Relaxed structures from a DFT study of interstitial Zn in SiC (P63mc)

They can include metastable forms and reference structures, such as a clean host or a free molecule. Learned potentials proposed many of the starting structures, and made any amorphous part.

A periodic cell (C48Si48Zn, charge +2), relaxed in r2SCAN:
97
Lattice="0 0 10.0772 9.2335 5.3309 0 0 10.6619 0" pbc="T T T"
Si 4.626 2.671 0.003
Si 6.133 5.327 0.007
Si 3.084 5.352 0.008
Si 1.537 7.985 0.003
Si 4.63 7.98 0.007
Si 7.683 8.002 0.003
Si 6.176 10.658 0.008
Si 9.226 10.682 0.008
Si 7.679 13.31 0.007
Zn 1.54 0.89 1.271
C 1.537 2.726 1.917
C 4.651 2.686 1.892
C 3.082 5.328 1.894
C 6.152 5.338 1.894
C 9.178 5.3 1.917
C 1.536 7.954 1.891
C 4.608 7.992 1.894
C 7.655 8.017 1.891
C 3.128 10.632 1.919
C 6.154 10.668 1.894
C 9.224 10.658 1.894
C 7.698 13.322 1.894
Si 7.65 4.418 2.544
Si 1.536 4.487 2.545
Si 4.621 4.458 2.535
Si 3.084 7.093 2.535
Si 6.133 7.105 2.535
Si 4.653 9.75 2.544
Si 7.683 9.789 2.535
Si 6.171 12.436 2.535
Si 9.219 12.422 2.535
Si 3.193 1.844 2.629
Si 9.11 7.174 2.627
Si 1.534 9.636 2.628
C 1.536 4.449 4.426
C 4.614 4.443 4.423
C 7.686 4.438 4.425
C 3.077 7.107 4.423
C 6.152 7.106 4.423
C 4.62 9.769 4.426
C 7.692 9.774 4.423
C 6.154 12.437 4.423
C 9.23 12.438 4.423
C 3.085 1.782 4.468
C 9.222 7.113 4.467
C 1.536 9.762 4.468
Si 1.537 2.683 5.061
Si 4.637 2.678 5.067
Si 3.08 5.334 5.05
Si 6.15 5.332 5.05
Si 9.216 5.322 5.061
Si 1.537 7.97 5.067
Si 4.616 7.991 5.051
Si 7.671 8.009 5.067
Si 3.091 10.652 5.061
Si 6.158 10.663 5.051
Si 9.228 10.665 5.05
Si 7.692 13.322 5.051
C 1.537 2.674 6.942
C 4.625 2.671 6.941
C 3.078 5.335 6.932
C 6.151 5.329 6.932
C 9.224 5.326 6.942
C 1.538 7.985 6.941
C 4.619 7.993 6.932
C 7.684 8.002 6.941
C 3.084 10.656 6.943
C 6.158 10.661 6.932
C 9.231 10.666 6.932
C 7.69 13.325 6.932
Si 1.538 0.889 7.518
Si 3.091 3.565 7.548
Si 7.678 6.226 7.548
Si 3.081 8.867 7.548
Si 9.219 8.897 7.548
Si 4.632 11.556 7.548
Si 9.23 14.198 7.548
Si 6.162 3.558 7.567
Si 1.539 6.21 7.568
Si 4.617 6.219 7.562
Si 6.148 8.889 7.568
Si 7.694 11.551 7.562
C 1.539 0.889 9.398
C 3.107 3.581 9.444
C 7.658 6.231 9.444
C 3.086 8.847 9.444
C 9.204 8.911 9.444
C 4.654 11.562 9.444
C 9.224 14.179 9.444
C 6.159 3.556 9.463
C 1.539 6.217 9.463
C 4.617 6.22 9.457
C 6.153 8.887 9.463
C 7.695 11.551 9.457
Si 1.538 2.8 9.983
Si 9.117 5.264 9.982
Si 3.192 10.595 9.98

A periodic cell (C48Si48Zn), relaxed in r2SCAN:
97
Lattice="0 0 10.0772 9.2335 5.3309 0 0 10.6619 0" pbc="T T T"
Si 0.003 5.324 0.017
Si 3.081 5.327 0.016
Si 6.164 5.336 0.016
Si 4.613 8.003 0.018
Si 6.154 10.666 0.018
Si 7.703 13.332 0.016
C 1.539 2.717 1.848
C 3.123 10.634 1.85
C 9.187 15.965 1.848
C 3.088 5.334 1.9
C 6.148 5.339 1.9
C 1.543 7.955 1.875
C 4.617 7.985 1.901
C 7.66 8.019 1.877
C 6.165 10.668 1.902
C 9.225 10.666 1.901
C 4.649 13.344 1.87
C 7.699 13.316 1.9
Si 3.119 1.802 2.436
Si 9.187 7.127 2.435
Si 1.531 9.721 2.437
Si 7.678 4.432 2.497
Si 1.539 4.459 2.495
Si 4.615 4.451 2.523
Si 3.085 7.097 2.522
Si 6.143 7.105 2.526
Si 4.632 9.763 2.494
Si 7.689 9.784 2.524
Si 6.164 12.432 2.522
Si 9.225 12.43 2.526
Zn 1.541 11.55 3.739
C 4.613 4.442 4.419
C 7.659 4.422 4.412
C 1.537 4.479 4.41
C 3.079 7.107 4.419
C 6.152 7.104 4.421
C 4.649 9.754 4.41
C 7.696 9.774 4.42
C 6.154 12.435 4.419
C 9.228 12.438 4.42
C 3.13 1.808 4.46
C 9.171 7.135 4.454
C 1.531 9.705 4.453
Si 3.087 5.34 5.045
Si 6.141 5.333 5.046
Si 4.619 7.983 5.047
Si 6.169 10.665 5.046
Si 9.223 10.671 5.047
Si 7.69 13.312 5.046
Si 4.649 2.684 5.065
Si 1.538 2.784 5.134
Si 9.128 5.27 5.131
Si 1.538 7.953 5.067
Si 7.657 8.016 5.067
Si 3.181 10.6 5.135
C 4.628 2.671 6.943
C 3.08 5.331 6.931
C 6.154 5.332 6.933
C 1.536 7.977 6.944
C 4.613 7.993 6.932
C 7.678 8.002 6.945
C 6.158 10.663 6.932
C 9.23 10.659 6.932
C 7.695 13.325 6.933
C 1.537 2.68 6.972
C 9.222 5.324 6.971
C 3.091 10.653 6.972
Si 3.099 3.564 7.58
Si 6.169 3.561 7.577
Si 1.539 6.205 7.576
Si 4.619 6.219 7.574
Si 7.677 6.231 7.582
Si 0.003 8.862 7.582
Si 3.077 8.862 7.581
Si 6.144 8.891 7.576
Si 9.214 8.894 7.582
Si 1.541 11.55 7.576
Si 4.637 11.562 7.58
Si 7.697 11.55 7.574
C 3.101 3.56 9.455
C 6.179 3.567 9.46
C 1.543 6.203 9.46
C 4.622 6.223 9.465
C 7.689 6.237 9.458
C 0.013 8.871 9.458
C 3.075 8.87 9.455
C 6.145 8.896 9.461
C 9.22 8.889 9.456
C 1.547 11.553 9.458
C 4.635 11.567 9.455
C 7.701 11.552 9.466
Si 1.54 2.691 10.062
Si 9.218 5.322 10.065
Si 1.544 7.974 10.07
Si 7.678 8.01 10.071
Si 3.103 10.649 10.062
Si 4.641 13.34 10.067

A periodic cell (C48Si48Zn, charge +1, atomic moments summing to 0.4 μB), relaxed in r2SCAN:
97
Lattice="0 0 10.0772 9.2335 5.3309 0 0 10.6619 0" pbc="T T T"
Si 3.081 5.328 0.011
Si 6.158 5.334 0.012
Si 4.614 7.996 0.012
Si 6.154 10.665 0.011
Si 9.232 10.659 0.011
Si 7.699 13.327 0.012
C 1.54 2.698 1.864
C 4.662 2.691 1.869
C 3.086 5.328 1.898
C 6.154 5.339 1.899
C 1.541 7.94 1.871
C 4.612 7.99 1.899
C 7.647 8.025 1.871
C 3.107 10.645 1.865
C 6.158 10.669 1.898
C 9.227 10.66 1.899
C 7.701 13.321 1.899
C 9.204 15.975 1.864
Si 3.152 1.82 2.43
Si 9.156 7.148 2.427
Si 1.535 9.685 2.428
Si 7.681 4.434 2.513
Si 1.538 4.456 2.511
Si 4.621 4.455 2.526
Si 3.086 7.093 2.525
Si 6.138 7.107 2.527
Si 4.629 9.765 2.511
Si 7.686 9.787 2.526
Si 6.17 12.435 2.525
Si 9.224 12.424 2.527
Zn 1.54 0.888 3.707
C 4.614 4.444 4.42
C 7.664 4.424 4.418
C 1.539 4.478 4.417
C 3.082 7.108 4.42
C 6.154 7.103 4.421
C 9.184 7.133 4.449
C 1.536 9.717 4.449
C 4.647 9.755 4.417
C 7.697 9.776 4.42
C 6.156 12.435 4.42
C 9.229 12.439 4.421
C 3.125 1.804 4.451
Si 6.17 10.664 5.05
Si 4.652 2.685 5.065
Si 1.54 2.784 5.136
Si 3.088 5.341 5.05
Si 6.143 5.333 5.051
Si 9.131 5.271 5.135
Si 1.54 7.955 5.064
Si 4.622 7.983 5.05
Si 7.66 8.017 5.065
Si 3.181 10.602 5.135
Si 9.225 10.672 5.051
Si 7.69 13.314 5.05
C 4.627 2.67 6.943
C 3.082 5.33 6.933
C 6.155 5.334 6.934
C 1.539 7.983 6.942
C 4.615 7.992 6.934
C 7.684 8.002 6.943
C 6.157 10.665 6.933
C 9.23 10.662 6.934
C 7.698 13.324 6.934
C 1.539 2.678 6.972
C 3.089 10.654 6.971
C 9.224 15.986 6.972
Si 3.096 3.564 7.58
Si 1.541 6.205 7.57
Si 4.618 6.219 7.574
Si 7.68 6.229 7.58
Si 0.002 8.865 7.58
Si 3.08 8.864 7.58
Si 6.145 8.893 7.57
Si 9.217 8.895 7.58
Si 1.541 11.551 7.575
Si 4.635 11.56 7.58
Si 7.695 11.55 7.574
Si 6.17 14.223 7.571
C 3.093 3.557 9.461
C 6.173 3.563 9.457
C 1.541 6.203 9.457
C 4.62 6.22 9.465
C 7.688 6.231 9.461
C 0.007 8.872 9.461
C 3.075 8.871 9.46
C 6.144 8.894 9.457
C 9.221 8.889 9.46
C 1.542 11.551 9.458
C 4.627 11.562 9.46
C 7.697 11.551 9.465
Si 1.538 2.679 10.06
Si 4.638 2.677 10.063
Si 9.223 5.324 10.061
Si 1.54 7.973 10.064
Si 7.675 8.008 10.064
Si 3.09 10.652 10.061

A periodic cell (C48Si48Zn, charge +2), relaxed in r2SCAN:
97
Lattice="0 0 10.0772 9.2335 5.3309 0 0 10.6619 0" pbc="T T T"
Si 3.082 5.329 0.006
Si 6.155 5.336 0.007
Si 4.615 7.994 0.007
Si 6.157 10.665 0.007
Si 9.23 10.66 0.007
Si 7.698 13.325 0.006
C 1.539 2.664 1.894
C 4.692 2.709 1.86
C 3.083 5.316 1.897
C 6.166 5.342 1.897
C 1.538 7.909 1.86
C 4.602 7.998 1.897
C 7.622 8.037 1.861
C 9.227 10.647 1.897
C 0 10.66 1.893
C 3.077 10.662 1.894
C 6.145 10.673 1.897
C 7.709 13.329 1.896
Si 3.202 1.85 2.421
Si 9.108 7.176 2.426
Si 1.535 9.626 2.425
Si 1.537 4.449 2.53
Si 7.686 4.437 2.531
Si 4.632 4.466 2.528
Si 3.088 7.081 2.528
Si 6.126 7.11 2.529
Si 4.621 9.768 2.531
Si 7.676 9.795 2.528
Si 6.183 12.441 2.529
Si 9.22 12.412 2.528
Zn 1.548 11.549 3.616
C 3.111 1.797 4.442
C 4.614 4.444 4.419
C 7.666 4.426 4.425
C 1.538 4.473 4.424
C 3.08 7.108 4.419
C 6.155 7.105 4.42
C 9.202 7.124 4.439
C 1.537 9.735 4.44
C 4.644 9.758 4.425
C 7.696 9.774 4.419
C 6.156 12.436 4.42
C 9.23 12.439 4.419
Si 4.651 2.685 5.063
Si 1.541 2.775 5.135
Si 3.088 5.34 5.055
Si 6.143 5.335 5.055
Si 9.139 5.275 5.134
Si 1.539 7.958 5.062
Si 4.62 7.983 5.055
Si 7.663 8.014 5.062
Si 3.173 10.608 5.137
Si 6.17 10.666 5.055
Si 9.224 10.671 5.054
Si 7.692 13.313 5.055
C 4.621 2.667 6.941
C 3.081 5.331 6.936
C 6.154 5.334 6.936
C 1.539 7.993 6.94
C 4.616 7.993 6.936
C 7.693 7.997 6.94
C 6.159 10.664 6.936
C 9.23 10.661 6.935
C 7.697 13.324 6.935
C 1.54 2.672 6.975
C 9.227 5.327 6.974
C 3.085 10.657 6.976
Si 1.54 0.888 7.58
Si 3.093 3.565 7.58
Si 6.167 3.56 7.564
Si 1.54 6.208 7.563
Si 4.618 6.219 7.573
Si 7.68 6.225 7.58
Si 3.082 8.867 7.58
Si 6.148 8.89 7.564
Si 9.222 8.895 7.58
Si 4.635 11.556 7.58
Si 7.696 11.55 7.573
Si 9.232 14.199 7.58
C 3.087 3.554 9.467
C 6.174 3.565 9.451
C 1.54 6.2 9.451
C 4.618 6.22 9.465
C 7.693 6.226 9.468
C 0.006 8.879 9.468
C 3.076 8.879 9.468
C 6.142 8.895 9.451
C 9.228 8.884 9.468
C 1.542 11.55 9.465
C 4.622 11.557 9.468
C 7.696 11.551 9.465
Si 1.54 2.668 10.065
Si 4.643 2.68 10.051
Si 9.232 5.329 10.064
Si 1.54 7.968 10.051
Si 7.671 8.01 10.053
Si 3.082 10.66 10.066

A periodic cell (C48Si48Zn, charge +1, atomic moments summing to 0.3 μB), relaxed in r2SCAN:
97
Lattice="0 0 10.0772 9.2335 5.3309 0 0 10.6619 0" pbc="T T T"
Si 1.534 8.03 0.001
Si 7.669 7.992 0
Si 4.632 13.323 -0.001
C 1.528 2.659 1.875
C 4.615 2.664 1.875
C 3.075 5.339 1.876
C 6.149 5.335 1.868
C 9.222 5.331 1.867
C 1.529 8.011 1.877
C 4.609 8.003 1.868
C 7.675 7.994 1.875
C 3.069 10.662 1.866
C 6.141 10.666 1.867
C 9.215 10.669 1.876
C 7.681 13.334 1.868
Si 1.524 4.441 2.46
Si 4.62 4.44 2.487
Si 7.683 4.446 2.501
Si 3.069 7.127 2.487
Si 6.137 7.106 2.506
Si 9.209 7.1 2.488
Si 1.527 9.785 2.506
Si 4.604 9.776 2.501
Si 7.665 9.77 2.485
Si 3.079 12.431 2.487
Si 6.151 12.438 2.505
Si 9.219 12.459 2.486
C 1.528 4.429 4.332
C 4.643 4.432 4.38
C 7.683 4.446 4.393
C 3.072 7.146 4.38
C 6.141 7.109 4.398
C 9.194 7.086 4.379
C 1.527 9.781 4.397
C 4.604 9.775 4.393
C 7.644 9.763 4.378
C 3.097 12.415 4.379
C 6.149 12.439 4.397
C 9.214 12.479 4.38
Si 1.531 2.536 4.926
Si 3.183 5.397 4.925
Si 9.104 10.73 4.922
Si 6.165 5.338 5.026
Si 1.528 8.012 5.02
Si 4.619 8.014 5.026
Si 7.674 7.993 5.019
Si 3.074 10.645 5.026
Si 6.123 10.669 5.026
Si 4.617 13.323 5.02
Si 7.67 13.346 5.026
Si 9.216 15.978 5.026
Zn 1.517 4.465 6.296
C 1.531 2.614 6.926
C 6.143 5.328 6.909
C 9.214 5.339 6.908
C 3.118 5.363 6.936
C 1.525 8.048 6.905
C 4.598 8.004 6.909
C 7.643 7.978 6.905
C 3.072 10.667 6.908
C 6.14 10.659 6.909
C 9.155 10.695 6.932
C 4.642 13.308 6.904
C 7.685 13.339 6.909
Si 6.162 3.562 7.543
Si 7.677 6.208 7.543
Si 3.079 8.905 7.543
Si 6.128 8.892 7.543
Si 1.531 11.512 7.55
Si 4.613 11.539 7.543
Si 9.212 14.238 7.544
Si 3.187 3.49 7.634
Si 4.647 6.248 7.554
Si 1.538 6.371 7.64
Si 9.103 8.824 7.634
Si 7.641 11.583 7.553
C 1.536 0.89 9.435
C 6.153 3.564 9.435
C 4.62 6.232 9.438
C 7.692 6.227 9.435
C 3.076 8.894 9.435
C 6.152 8.894 9.435
C 4.614 11.558 9.434
C 7.685 11.564 9.438
C 9.229 14.226 9.436
C 3.083 3.557 9.478
C 1.537 6.24 9.481
C 9.222 8.889 9.477
Si 1.533 2.655 10.068
Si 3.088 5.347 10.07
Si 6.155 5.337 10.061
Si 9.225 5.337 10.06
Si 4.613 8.009 10.061
Si 3.076 10.667 10.059
Si 6.146 10.668 10.06
Si 9.212 10.679 10.069
Si 7.688 13.34 10.061

A periodic cell (C48Si48Zn), relaxed in r2SCAN:
97
Lattice="0 0 10.0772 9.2335 5.3309 0 0 10.6619 0" pbc="T T T"
Si 6.156 5.316 0.007
Si 1.562 8.05 0.041
Si 4.58 8.046 0.044
Si 6.174 10.632 0.004
Si 9.227 10.648 0.004
Si 9.205 15.965 0.005
Si 3.067 6.27 0.512
C 1.534 2.672 1.874
C 4.611 2.672 1.872
C 0 5.341 1.89
C 6.146 5.342 1.893
C 9.214 5.344 1.886
C 7.695 8.006 1.882
C 1.49 8.051 1.949
C 3.072 10.675 1.888
C 6.165 10.675 1.886
C 7.683 13.334 1.882
C 4.657 8.052 1.952
C 3.075 5.355 2.065
Si 3.071 1.788 2.504
Si 1.526 4.442 2.526
Si 4.617 4.442 2.527
Si 7.687 4.444 2.517
Si 6.161 7.129 2.533
Si 9.22 7.113 2.502
Si 1.514 9.81 2.535
Si 4.628 9.81 2.536
Si 7.691 9.777 2.518
Si 6.155 12.444 2.502
Si 9.214 12.457 2.532
Si 3.072 7.206 2.606
C 3.07 1.785 4.396
C 1.522 4.434 4.421
C 4.622 4.434 4.422
C 6.148 7.106 4.426
C 9.21 7.099 4.39
C 1.532 9.793 4.426
C 4.61 9.794 4.425
C 7.688 9.767 4.41
C 6.165 12.43 4.391
C 9.229 12.438 4.426
C 7.689 15.097 4.41
C 3.073 7.136 4.478
Si 1.508 2.647 4.998
Si 3.073 5.324 5.024
Si 6.158 5.327 5.033
Si 9.22 5.331 5.036
Si 4.619 8.02 5.05
Si 7.688 7.993 5.038
Si 3.071 10.679 5.039
Si 6.158 10.661 5.036
Si 9.222 10.657 5.032
Si 4.634 13.309 4.998
Si 7.689 13.322 5.037
Si 1.527 8.018 5.05
C 1.48 2.605 6.862
C 3.074 5.303 6.92
C 6.16 5.321 6.919
C 1.526 8.018 6.929
C 4.619 8.017 6.928
C 7.688 7.985 6.928
C 6.165 10.642 6.921
C 3.072 10.67 6.92
C 9.22 10.654 6.919
C 4.662 13.267 6.862
C 7.688 13.318 6.926
C 9.212 15.973 6.921
Si 3.071 3.293 7.436
Si 1.488 6.254 7.509
Si 4.664 6.256 7.51
Si 9.228 8.872 7.549
Si 7.695 6.211 7.563
Si 3.073 8.905 7.557
Si 6.164 8.882 7.574
Si 1.511 11.512 7.562
Si 4.635 11.512 7.561
Si 7.685 11.542 7.561
Si 6.15 14.202 7.552
Si 9.214 14.213 7.574
Zn 3.097 4.949 8.973
C 3.071 3.119 9.285
C 0.005 3.542 9.444
C 1.481 6.259 9.432
C 4.673 6.257 9.439
C 3.073 8.942 9.426
C 6.141 14.2 9.446
C 7.687 6.209 9.455
C 6.16 8.872 9.463
C 1.487 11.49 9.454
C 4.661 11.489 9.454
C 7.698 11.539 9.452
C 9.214 14.207 9.462
Si 1.515 2.596 10.059
Si 7.686 7.984 10.075
Si 3.072 10.678 10.07
Si 4.627 13.256 10.058
Si 7.69 13.316 10.076

A periodic cell (C48Si48Zn), relaxed in r2SCAN:
97
Lattice="0 0 10.0772 9.2335 5.3309 0 0 10.6619 0" pbc="T T T"
Si 1.535 2.689 0.017
Si 4.646 7.961 0.016
Si 7.654 13.29 0.013
Si 9.129 5.372 0.082
Si 1.535 7.867 0.081
Si 3.175 10.704 0.084
C 1.531 2.661 1.895
C 3.073 5.314 1.884
C 6.146 5.309 1.882
C 9.213 5.32 1.921
C 1.531 7.964 1.92
C 4.622 7.971 1.893
C 7.689 7.98 1.884
C 6.15 10.64 1.883
C 9.223 10.643 1.882
C 3.082 10.651 1.924
C 4.608 13.312 1.883
C 7.674 13.301 1.89
Si 3.067 1.781 2.533
Si 1.531 4.438 2.527
Si 4.607 4.424 2.526
Si 3.087 7.08 2.531
Si 6.159 7.082 2.526
Si 9.225 7.11 2.533
Si 4.626 9.742 2.532
Si 1.529 9.754 2.527
Si 7.687 9.754 2.526
Si 6.135 12.412 2.523
Si 9.205 12.41 2.53
Si 7.667 15.073 2.53
C 3.062 1.776 4.41
C 1.53 4.441 4.41
C 4.606 4.426 4.416
C 3.086 7.089 4.406
C 6.162 7.081 4.409
C 9.231 7.104 4.407
C 4.619 9.742 4.409
C 1.526 9.753 4.409
C 7.686 9.753 4.416
C 6.132 12.412 4.407
C 9.207 12.418 4.404
C 7.675 15.071 4.403
Si 1.526 2.669 5.019
Si 3.068 5.322 5.045
Si 6.155 5.311 5.045
Si 9.203 5.325 5.015
Si 1.532 7.953 5.014
Si 4.626 7.965 5.018
Si 7.692 7.972 5.046
Si 6.146 10.64 5.042
Si 3.084 10.652 5.015
Si 9.227 10.65 5.045
Si 4.605 13.31 5.042
Si 7.667 13.297 5.016
C 1.52 2.693 6.904
C 3.078 5.305 6.928
C 6.137 5.301 6.928
C 9.178 5.334 6.882
C 1.527 7.926 6.88
C 4.645 7.944 6.903
C 7.683 7.988 6.929
C 6.149 10.633 6.927
C 9.212 10.64 6.928
C 3.108 10.667 6.876
C 4.6 13.315 6.927
C 7.647 13.286 6.896
Si 3.125 8.838 7.449
Si 1.533 0.931 7.451
Si 1.528 6.182 7.521
Si 7.667 6.207 7.521
Si 9.212 8.88 7.55
Si 4.619 11.538 7.528
Si 7.685 11.518 7.548
Si 6.135 14.201 7.548
Si 9.17 14.163 7.47
Si 3.076 3.542 7.554
Si 4.615 6.182 7.55
Si 6.157 8.867 7.554
Zn 1.539 9.762 8.737
C 3.077 3.538 9.449
C 1.537 6.168 9.44
C 4.611 6.201 9.448
C 7.661 6.223 9.439
C 6.152 8.872 9.449
C 9.226 8.868 9.449
C 7.694 11.531 9.445
C 4.646 11.553 9.442
C 6.151 14.204 9.446
C 1.54 0.935 9.486
C 3.129 8.843 9.484
C 9.178 14.171 9.482
Si 3.082 5.305 10.075
Si 6.138 5.312 10.073
Si 7.685 7.993 10.075
Si 6.164 10.642 10.074
Si 9.22 10.635 10.073
Si 4.615 13.324 10.074

A periodic cell (C92Si92Zn, charge +2), relaxed in r2SCAN:
185
Lattice="1.5389 7.9964 10.0772 10.7724 7.9964 0 -9.2335 10.6619 0" pbc="T T T"
Si -3.074 5.33 0.002
Si 6.15 5.333 0.002
Si -0.009 5.358 0.001
Si 3.086 5.359 0.001
Si -4.596 7.974 0.002
Si -1.535 8 0.003
Si 1.539 8.003 0
Si 4.611 8.004 0
Si 7.663 7.99 -0.001
Si -3.05 10.656 0.002
Si 0.008 10.662 0.002
Si 3.079 10.663 -0.001
Si 6.151 10.662 0
Si -1.539 13.321 0.002
Si 1.537 13.322 0.001
Si 4.621 13.322 0.001
Si -0.021 15.969 0.001
Zn -7.695 11.549 1.26
C 1.538 2.726 1.909
C -0.005 5.338 1.89
C 3.082 5.338 1.89
C -4.613 7.991 1.89
C -1.54 7.998 1.89
C 1.538 7.999 1.887
C 4.615 8 1.888
C 7.687 7.996 1.888
C -6.103 10.631 1.91
C -3.07 10.662 1.89
C 0.001 10.661 1.888
C 3.076 10.664 1.886
C 6.149 10.661 1.888
C 9.198 10.682 1.885
C -4.582 13.346 1.888
C -1.533 13.324 1.889
C 1.538 13.319 1.887
C 4.622 13.32 1.888
C 7.692 13.331 1.889
C -3.075 15.998 1.89
C -0.005 15.984 1.889
C 3.078 15.95 1.885
C 1.485 18.627 1.909
Si -1.551 4.465 2.528
Si 1.538 4.493 2.536
Si -3.072 7.105 2.525
Si 0 7.119 2.522
Si 3.078 7.12 2.52
Si 6.146 7.11 2.522
Si -4.572 9.748 2.539
Si -1.528 9.771 2.523
Si 1.541 9.776 2.517
Si 4.61 9.776 2.516
Si 7.667 9.772 2.525
Si -3.051 12.435 2.53
Si 0.004 12.433 2.52
Si 3.079 12.436 2.517
Si 6.156 12.436 2.519
Si -4.606 15.126 2.528
Si -1.545 15.096 2.524
Si 1.524 15.079 2.525
Si 4.631 15.081 2.526
Si -0.045 17.742 2.535
Si 10.651 9.841 2.621
Si -6.036 12.507 2.623
Si 3.077 17.63 2.621
C 1.536 4.447 4.418
C -0.004 7.108 4.414
C 3.078 7.109 4.414
C -4.612 9.77 4.42
C -1.539 9.773 4.415
C 1.538 9.774 4.411
C 4.616 9.775 4.411
C 7.691 9.773 4.416
C -3.075 12.438 4.421
C 0.001 12.438 4.412
C 3.077 12.441 4.41
C 6.155 12.439 4.412
C 9.228 12.44 4.418
C -4.614 15.105 4.418
C -1.538 15.101 4.415
C 1.537 15.102 4.415
C 4.617 15.102 4.416
C 7.692 15.103 4.416
C -3.077 17.769 4.414
C -0.004 17.765 4.417
C -6.146 12.444 4.459
C 3.077 17.757 4.457
C 1.527 20.44 4.458
Si -0.009 5.336 5.04
Si -1.544 7.996 5.036
Si 1.535 7.998 5.025
Si 4.618 7.998 5.027
Si -3.071 10.661 5.047
Si -0.001 10.662 5.03
Si 3.076 10.666 5.025
Si 6.15 10.666 5.032
Si -1.532 13.326 5.044
Si 1.538 13.323 5.037
Si 4.616 13.324 5.037
Si 7.687 13.33 5.044
Si -6.152 15.997 5.035
Si -3.07 15.993 5.038
Si -0.002 15.985 5.046
Si 6.156 15.986 5.046
Si -1.543 18.658 5.04
Si 9.209 10.675 5.066
Si -4.593 13.339 5.068
Si 3.077 15.965 5.066
Si 1.525 18.648 5.061
Si 4.63 18.648 5.062
Si 3.077 21.339 5.061
C 1.534 7.992 6.921
C -3.077 10.662 6.931
C -0.005 10.663 6.919
C 3.077 10.666 6.922
C 6.158 10.665 6.921
C -4.61 13.33 6.941
C -1.536 13.327 6.931
C 1.537 13.329 6.924
C 4.617 13.33 6.924
C 7.693 13.329 6.931
C 10.768 13.324 6.924
C -6.155 15.987 6.92
C -3.073 15.991 6.925
C -0.001 15.994 6.93
C 3.077 15.986 6.939
C 6.154 15.993 6.929
C 9.228 15.992 6.923
C -4.613 18.655 6.923
C -1.536 18.658 6.924
C 1.537 18.656 6.935
C 4.62 18.657 6.935
C -0.006 21.326 6.94
C 3.077 21.326 6.935
Si -0.015 8.889 7.53
Si 3.077 8.885 7.5
Si 1.526 11.558 7.531
Si 4.626 11.559 7.532
Si -7.697 16.866 7.532
Si -4.613 16.867 7.532
Si -3.065 19.553 7.532
Si -1.541 11.552 7.557
Si 7.692 11.556 7.562
Si -3.07 14.215 7.564
Si 0 14.219 7.558
Si 3.077 14.211 7.561
Si 6.154 14.219 7.558
Si 9.23 14.217 7.556
Si -1.537 16.882 7.557
Si 1.538 16.877 7.564
Si 4.615 16.878 7.564
Si 7.69 16.882 7.558
Si 0 19.547 7.563
Si 3.079 19.544 7.562
Si 6.159 19.546 7.565
Si 1.535 22.211 7.563
Si 4.62 22.209 7.562
C 3.077 8.883 9.387
C 1.51 11.577 9.433
C 4.643 11.577 9.434
C -4.606 16.842 9.433
C 10.734 16.889 9.433
C -3.041 19.557 9.434
C 3.067 24.838 9.433
C -1.54 11.551 9.453
C -3.07 14.208 9.456
C -0.003 14.224 9.453
C 3.077 14.218 9.456
C 6.158 14.224 9.453
C 9.229 14.213 9.453
C -1.537 16.882 9.454
C 1.538 16.883 9.454
C 4.615 16.884 9.454
C 7.686 16.884 9.452
C 0.007 19.544 9.454
C 3.081 19.547 9.451
C 6.158 19.547 9.455
C -1.539 22.214 9.457
C 1.534 22.203 9.454
C 4.618 22.207 9.455
Si 3.076 10.798 9.97
Si 12.192 15.922 9.97
Si -4.499 18.589 9.97
Si -0.015 10.668 10.07
Si -3.066 21.331 10.073
Si 4.617 23.97 10.071
